Relaxed structures from a DFT study of interstitial H in amorphous In-Ga oxide (In:Ga = 2:1)

They can include metastable forms and reference structures, such as a clean host or a free molecule. Learned potentials proposed many of the starting structures, and made any amorphous part.

A periodic cell (Ga24HIn48O108, charge -1), relaxed in HSE06:
181
Lattice="13.109 0 0 0 13.109 0 0 0 13.109" pbc="T T T"
O 5.665 6.598 -0.001
In 4.057 10.265 0.033
O 6.471 0.893 0.107
In 11.049 1.213 0.244
O 2.666 2.463 0.152
In 7.756 6.584 0.346
In 4.336 1.122 0.413
O 5.135 3.175 0.398
O 1.841 9.982 0.38
In 0.379 11.42 0.362
O 0.879 4.945 0.604
O 8.533 12.06 0.633
O 11.132 3.97 0.738
O 3.88 12.19 0.849
O 7.48 4.283 0.871
O 13.096 1.716 0.973
Ga 10.748 9.174 0.96
In 7.255 10.195 0.967
O 9.229 1.786 1.07
O 11.417 7.442 1.148
In 2.791 4.516 1.457
In 0.507 6.948 1.544
H 5.479 12.064 1.567
In 9.341 3.805 1.701
O 12.003 10.384 1.663
In 4.838 7.276 1.823
O 5.144 9.439 1.806
In 7.599 0.628 1.854
In 12.917 3.642 1.851
O 9.274 9.868 1.932
Ga 5.989 3.819 1.966
O 2.639 6.788 1.971
In 10.201 11.837 2.073
O 6.264 11.897 2.14
O 6.935 7.311 2.21
Ga 2.851 12.497 2.349
O 11.417 0.318 2.446
O 4.578 4.967 2.401
O 9.162 5.892 2.369
In 0.425 0.451 2.583
O 3.802 0.97 2.654
Ga 10.835 6.565 2.839
O 6.428 2.204 2.935
O 1.687 3.442 2.906
O 12.494 5.636 2.853
O 0.643 8.445 3.004
O 11.884 2.86 3.45
Ga 7.716 6.366 3.537
O 8.82 13.063 3.467
O 9.229 3.118 3.635
O 10.624 8.294 3.575
O 3.338 11.201 3.569
O 6.598 4.859 3.748
In 5.403 10.639 3.666
In 12.472 9.846 3.76
In 2.346 7.669 3.86
Ga 9.391 9.721 3.884
In 10.406 1.449 3.971
O 4.396 7.213 4.094
O 10.725 11.015 4.091
O 7.632 10.371 4.168
In 4.894 1.205 4.401
Ga 4.74 5.357 4.374
O 0.854 1.101 4.474
Ga 1.996 2.731 4.602
O 0.556 11.463 4.637
In 7.523 3.179 4.662
In 12.054 4.442 4.695
O 10.618 5.874 4.664
O 5.79 12.492 4.944
O 3.531 4.097 4.955
Ga 2.286 10.936 5.079
O 7.679 7.145 5.182
In 7.927 12.377 5.297
O 1.607 6.574 5.416
O 2.431 9.127 5.426
O 5.247 9.674 5.537
O 11.39 0.87 5.735
O 3.248 1.707 5.676
O 0.716 3.73 5.715
In 10.635 7.614 5.671
Ga 13.087 13.009 5.73
O 5.976 2.384 5.789
O 12.266 8.941 5.772
O 9.428 9.336 5.796
O 8.616 1.334 5.921
In 7.34 9.212 6.005
O 5.183 5.836 6.206
O 7.902 4.479 6.319
O 11.068 3.687 6.376
In 4.404 7.915 6.363
O 3.043 11.857 6.442
Ga 1.331 5.228 6.628
Ga 6.961 6.092 6.706
In 0.968 8.163 6.725
In 11.04 10.513 6.703
In 4.168 3.459 6.881
In 5.063 11.521 6.949
O 9.543 11.948 6.925
O 7.122 11.18 6.96
Ga 10.002 0.619 7.127
O 12.463 11.907 7.147
O 0.754 0.936 7.198
In 12.441 2.478 7.22
O 9.615 6.88 7.267
In 9.693 4.764 7.375
O 0.015 6.357 7.417
O 6.423 7.961 7.372
In 2.853 0.54 7.535
In 7.387 2.35 7.494
O 2.76 4.939 7.726
O 3.023 7.776 7.944
O 4.942 0.299 8.015
O 0.816 9.651 8.085
O 5.769 3.433 8.225
O 10.76 9.335 8.443
O 8.473 0.664 8.466
O 11.149 1.268 8.495
O 3.064 2.392 8.466
O 4.534 10.232 8.522
O 0.206 3.806 8.555
O 8.776 3.401 8.684
O 7.058 5.909 8.662
In 8.126 11.659 8.762
Ga 10.295 7.54 8.858
In 13.077 12.929 8.931
Ga 2.973 6.251 9.003
In 2.57 10.104 9.099
O 10.582 5.513 9.184
Ga 6.957 7.792 9.183
O 2.094 12.232 9.194
Ga 1.564 2.885 9.367
In 12.719 5.686 9.352
O 7.493 9.697 9.465
Ga 5.922 4.641 9.63
In 12.518 9.564 9.628
In 5.455 1.05 9.9
In 9.5 1.899 9.973
O 8.775 7.516 9.962
O 0.893 1.319 10.059
O 4.402 5.742 10.095
O 1.522 6.29 10.146
O 11.818 7.607 10.061
O 12.058 11.57 10.14
O 6.562 12.267 10.154
In 5.595 10.319 10.379
In 8.902 5.288 10.461
O 5.702 8.105 10.501
O 5.23 3.063 10.687
O 1.196 9.548 10.676
O 7.432 1.623 10.808
O 9.164 11.268 10.766
O 1.699 3.684 11.047
Ga 2.701 12.504 10.971
O 7.025 4.869 11.139
O 3.605 10.872 11.081
In 8.811 9.25 11.181
O 3.95 0.709 11.336
O 9.659 3.523 11.321
Ga 10.761 12.03 11.326
O 9.849 0.526 11.521
O 12.389 5.253 11.463
Ga 4.682 6.954 11.614
O 12.033 2.22 11.773
In 3.676 3.626 11.787
Ga 1.309 5.502 11.895
In 7.735 12.829 11.874
Ga 11.304 3.866 12.015
In 11.41 7.092 12.103
In 0.953 1.768 12.155
In 6.891 3.041 12.232
Ga 1.763 8.691 12.15
O 10.763 9.184 12.21
O 1.373 12.77 12.229
O 9.513 6.172 12.317
O 3.553 8.296 12.271
O 6.065 10.706 12.439
O 3.155 5.477 12.535
O 0.588 7.331 12.577
O 8.026 8.627 12.947
O 11.569 12.238 12.983

A periodic cell (Ga24In48O108), relaxed in r2SCAN:
180
Lattice="13.109 0 0 0 13.109 0 0 0 13.109" pbc="T T T"
In 3.916 10.299 0.009
O 6.38 0.939 0.075
O 2.575 2.506 0.069
In 4.224 1.154 0.273
In 10.944 1.226 0.254
In 7.669 6.583 0.303
O 5.019 3.212 0.441
O 1.846 9.938 0.54
O 0.888 4.943 0.59
O 8.363 12.017 0.629
O 11.06 3.865 0.7
O 3.566 12.287 0.668
O 13.073 1.686 0.915
O 7.405 4.305 0.862
In 7.099 10.226 0.931
Ga 10.705 9.126 0.959
O 9.105 1.747 1.127
O 11.384 7.391 1.15
In 2.798 4.428 1.433
In 0.483 6.932 1.553
O 12.008 10.33 1.578
In 9.251 3.791 1.669
O 5.09 9.377 1.737
In 12.861 3.699 1.756
In 4.769 7.224 1.798
In 7.43 0.517 1.872
O 9.24 9.821 1.923
Ga 5.953 3.801 1.985
O 2.607 6.746 2.004
In 10.17 11.791 1.987
O 6.872 7.318 2.202
O 6.026 11.879 2.266
O 11.339 0.313 2.4
O 4.546 4.967 2.427
O 9.12 5.893 2.369
Ga 4.149 12.343 2.377
O 4.013 1.021 2.669
In 0.199 0.984 2.792
O 12.429 5.55 2.835
O 1.655 3.279 2.852
Ga 10.79 6.546 2.852
O 6.535 2.244 2.965
O 0.586 8.354 3.062
O 12.024 2.661 3.414
O 8.77 12.993 3.432
Ga 7.681 6.394 3.528
O 10.684 8.27 3.593
O 3.548 11.11 3.582
O 9.419 3.24 3.669
In 12.497 9.874 3.705
In 5.555 10.294 3.669
O 6.592 4.866 3.752
In 2.328 7.651 3.9
Ga 9.429 9.673 3.876
In 10.287 1.369 3.977
O 10.733 11.011 4.037
O 4.404 7.22 4.147
O 7.667 10.28 4.205
Ga 4.749 5.353 4.379
O 1.106 0.986 4.539
In 4.991 1.286 4.491
O 0.614 11.473 4.512
Ga 2.078 2.782 4.62
In 7.635 3.233 4.639
In 11.946 4.325 4.629
O 10.601 5.853 4.693
O 3.491 4.122 4.927
Ga 2.351 10.966 4.982
O 5.837 12.55 5.032
O 7.618 7.13 5.192
In 7.953 12.322 5.287
O 2.418 9.161 5.433
O 1.661 6.579 5.507
O 5.309 9.62 5.598
O 11.468 0.807 5.669
O 3.315 1.766 5.729
O 0.679 3.717 5.655
In 10.797 7.589 5.713
Ga 0.04 12.922 5.723
O 8.7 1.366 5.829
O 6.041 2.514 5.801
O 12.349 9.001 5.804
O 9.502 9.293 5.795
In 7.427 9.151 6.102
O 10.992 3.576 6.321
O 7.931 4.486 6.336
O 5.168 5.726 6.252
In 4.411 7.875 6.363
O 2.99 11.792 6.484
Ga 1.208 5.213 6.655
Ga 6.956 6.06 6.729
In 11.043 10.516 6.714
In 0.993 8.195 6.792
In 4.181 3.551 6.906
In 5.104 11.559 6.861
O 9.572 11.972 6.86
O 7.172 11.129 6.966
Ga 10.017 0.637 7.084
O 12.592 11.797 7.137
O 0.758 0.93 7.166
In 12.458 2.462 7.158
O 9.61 6.904 7.249
In 9.736 4.781 7.358
O 12.977 6.402 7.355
O 6.411 7.886 7.4
In 2.849 0.568 7.508
In 7.404 2.383 7.477
O 2.68 4.952 7.738
O 4.932 0.319 7.935
O 3.031 7.808 7.938
O 5.753 3.361 8.3
O 8.467 0.669 8.403
O 0.21 3.886 8.433
O 0.836 9.447 8.443
O 4.615 10.241 8.429
O 11.156 1.269 8.454
O 3.089 2.42 8.489
O 10.671 9.379 8.485
O 8.785 3.423 8.684
O 7.047 5.853 8.702
In 8.084 11.66 8.776
Ga 10.243 7.556 8.861
In 2.644 10.252 8.871
In 13.012 12.98 8.907
Ga 2.93 6.281 8.993
O 2.02 12.283 9.137
O 10.554 5.499 9.189
Ga 6.905 7.753 9.219
Ga 1.557 2.965 9.301
In 12.674 5.731 9.334
O 7.433 9.666 9.469
Ga 5.888 4.618 9.666
In 5.387 1.111 9.812
In 12.347 9.634 9.772
O 0.839 1.408 9.979
In 9.441 1.895 9.962
O 8.727 7.493 9.969
O 4.33 5.686 10.082
O 1.464 6.389 10.121
O 11.755 7.607 10.065
O 11.856 11.693 10.05
O 6.465 12.271 10.1
In 8.829 5.269 10.427
In 5.521 10.294 10.356
O 5.604 8.072 10.483
O 7.358 1.634 10.745
O 5.186 3.056 10.741
O 9.043 11.294 10.773
O 3.402 10.789 10.939
Ga 2.606 12.49 10.935
O 1.625 3.768 10.985
O 3.861 0.692 11.241
O 6.961 4.883 11.19
In 8.739 9.247 11.184
O 9.565 3.508 11.343
Ga 10.621 12.096 11.308
O 0.505 9.879 11.366
O 12.342 5.231 11.453
O 9.711 0.57 11.56
Ga 4.553 6.938 11.606
O 11.95 2.18 11.737
In 3.603 3.717 11.718
In 7.59 12.834 11.847
Ga 1.256 5.55 11.867
Ga 11.239 3.843 11.958
In 0.887 1.761 12.073
In 11.34 7.066 12.098
O 3.419 8.328 12.138
O 1.219 12.754 12.128
Ga 1.64 8.72 12.232
O 10.664 9.154 12.204
In 6.834 3.02 12.25
O 9.449 6.142 12.32
O 5.89 10.758 12.399
O 3.106 5.556 12.509
O 0.528 7.286 12.576
O 7.873 8.645 12.921
O 11.407 12.207 12.98
O 5.574 6.591 13.08
In 0.202 11.165 13.055
